Relaxed structures from a DFT study of interstitial W in HfO2 (P21/c)

They can include metastable forms, forms that only their symmetry keeps from distorting, and reference structures, such as a clean host or a free molecule. Many lattices were held, and may come from another functional. Learned potentials proposed many of the starting structures, and made any amorphous part.

A supercell with the defect (48 Hf, 96 O and 1 W atoms, charge +2), relaxed in r2SCAN:
145
Lattice="-4.2489 10.3633 -5.2169 4.2489 10.3633 5.2169 11.0918 -5.1816 -5.2374" pbc="T T T"
Hf 7.752 5.389 -8.937
O 6.219 6.488 -7.969
O 6.663 3.843 -7.739
O 6.664 9.032 -7.739
O 3.47 6.181 -7.124
O 8.462 0.853 -7.014
O 8.489 6.051 -7.027
O 8.485 11.232 -7.045
Hf 5.113 4.962 -6.769
Hf 5.102 10.178 -6.781
Hf 7.315 2.388 -6.331
Hf 7.309 7.55 -6.337
O 3.796 8.615 -6.27
O 9.035 3.452 -6.052
O 9.048 -1.771 -6.05
O 3.867 3.522 -6.019
Hf 2.008 7.545 -6.032
O -1.211 8.639 -5.988
O 9.018 8.642 -6.044
O 10.89 -3.931 -5.371
O 5.717 11.61 -5.36
O 10.845 11.609 -5.359
O 5.738 1.185 -5.35
O 10.838 1.263 -5.321
O 5.724 6.437 -5.348
O 10.838 6.441 -5.336
O 0.62 11.611 -5.315
O 0.508 6.348 -5.231
O 6.13 9.101 -5.158
O 6.211 3.913 -5.127
O 1.038 9.09 -5.011
O 8.045 12.068 -4.455
O 8.031 1.807 -4.424
O 2.945 6.846 -4.365
O 8.026 6.924 -4.431
O -2.17 12.086 -4.408
O 2.918 12.086 -4.424
Hf 9.889 -2.407 -4.188
Hf 4.616 13.159 -4.154
Hf 9.776 13.153 -4.173
Hf 9.786 2.821 -4.145
Hf 4.621 2.85 -4.141
Hf 4.673 7.947 -4.134
Hf 9.748 7.983 -4.146
Hf -0.461 13.173 -4.117
Hf -0.53 7.975 -4.048
Hf 6.826 10.592 -3.753
Hf 11.999 0.226 -3.718
Hf 6.851 0.379 -3.69
Hf 6.877 5.395 -3.711
Hf 11.994 5.386 -3.72
Hf 1.749 10.583 -3.673
Hf 11.978 10.562 -3.702
Hf 6.858 15.615 -3.726
O 8.64 -0.771 -3.552
Hf 1.71 5.345 -3.629
O 3.486 9.479 -3.483
O 8.557 9.507 -3.464
O 3.447 4.291 -3.383
O 8.601 4.338 -3.443
O -1.642 9.5 -3.386
O 8.575 14.604 -3.4
O 3.491 14.691 -3.408
W 7.351 -2.406 -3.079
O 10.408 1.33 -2.733
O 5.273 1.417 -2.713
O 0.169 6.513 -2.666
O 5.303 6.542 -2.729
O 10.428 6.519 -2.744
O 0.186 11.702 -2.704
O 5.283 11.709 -2.745
O 10.407 11.702 -2.749
O 5.479 17.004 -2.693
O 0.663 3.842 -2.491
O 10.905 3.85 -2.514
O 5.794 3.899 -2.503
O 0.671 9.031 -2.46
O 5.807 9.032 -2.526
O 0.691 14.218 -2.483
O 5.781 14.233 -2.496
O 5.798 -1.193 -2.386
O 10.864 9.04 -2.446
O 7.593 11.274 -1.873
O 2.499 0.884 -1.82
O 7.637 0.929 -1.834
O 2.49 6.036 -1.777
O 12.748 6.043 -1.844
O 7.637 6.089 -1.833
O 2.509 11.231 -1.811
O 2.538 16.447 -1.818
Hf 9.27 10.219 -1.624
Hf 4.176 -0.193 -1.483
Hf -0.91 4.963 -1.493
Hf 4.221 4.975 -1.508
Hf 9.332 4.966 -1.542
Hf 4.225 10.142 -1.544
Hf -0.889 10.156 -1.498
Hf -0.894 15.326 -1.519
Hf 4.18 15.286 -1.494
Hf 11.567 7.519 -1.155
Hf 1.347 2.384 -1.093
Hf 6.412 2.407 -1.086
Hf 11.562 2.37 -1.117
Hf 1.323 7.559 -1.07
Hf 6.46 7.569 -1.104
Hf 1.304 12.728 -1.082
Hf 6.417 12.749 -1.087
Hf 1.321 17.921 -1.089
O 3.069 3.453 -0.802
O 8.128 3.491 -0.81
O 13.267 3.472 -0.828
O 3.064 8.636 -0.827
O 8.252 8.673 -0.787
O 3.029 13.822 -0.799
O 10.023 6.398 -0.122
O 4.903 6.451 -0.126
O 4.862 11.609 -0.129
O 5.36 3.93 0.12
O 10.453 3.868 0.081
O 0.3 3.95 0.093
O 0.251 9.109 0.124
O 5.391 9.107 0.09
O 0.236 14.275 0.14
O 5.354 14.252 0.122
O 0.245 19.465 0.103
O 10.714 8.908 0.41
O 12.428 6.73 0.715
O 2.082 6.914 0.813
O 7.209 6.883 0.778
O 2.067 12.076 0.797
O 7.2 12.061 0.764
O 2.023 17.268 0.832
Hf 3.805 7.99 1.074
Hf 8.852 8.004 1.096
Hf 3.774 13.151 1.1
Hf 6.002 5.399 1.52
Hf 6 10.582 1.504
O 2.624 4.319 1.8
O 2.63 9.492 1.79
O 7.724 9.496 1.829
O 2.605 14.67 1.815
O 4.451 6.516 2.489
O 4.446 11.694 2.483
O 4.943 9.027 2.709
Hf 3.375 10.138 3.682
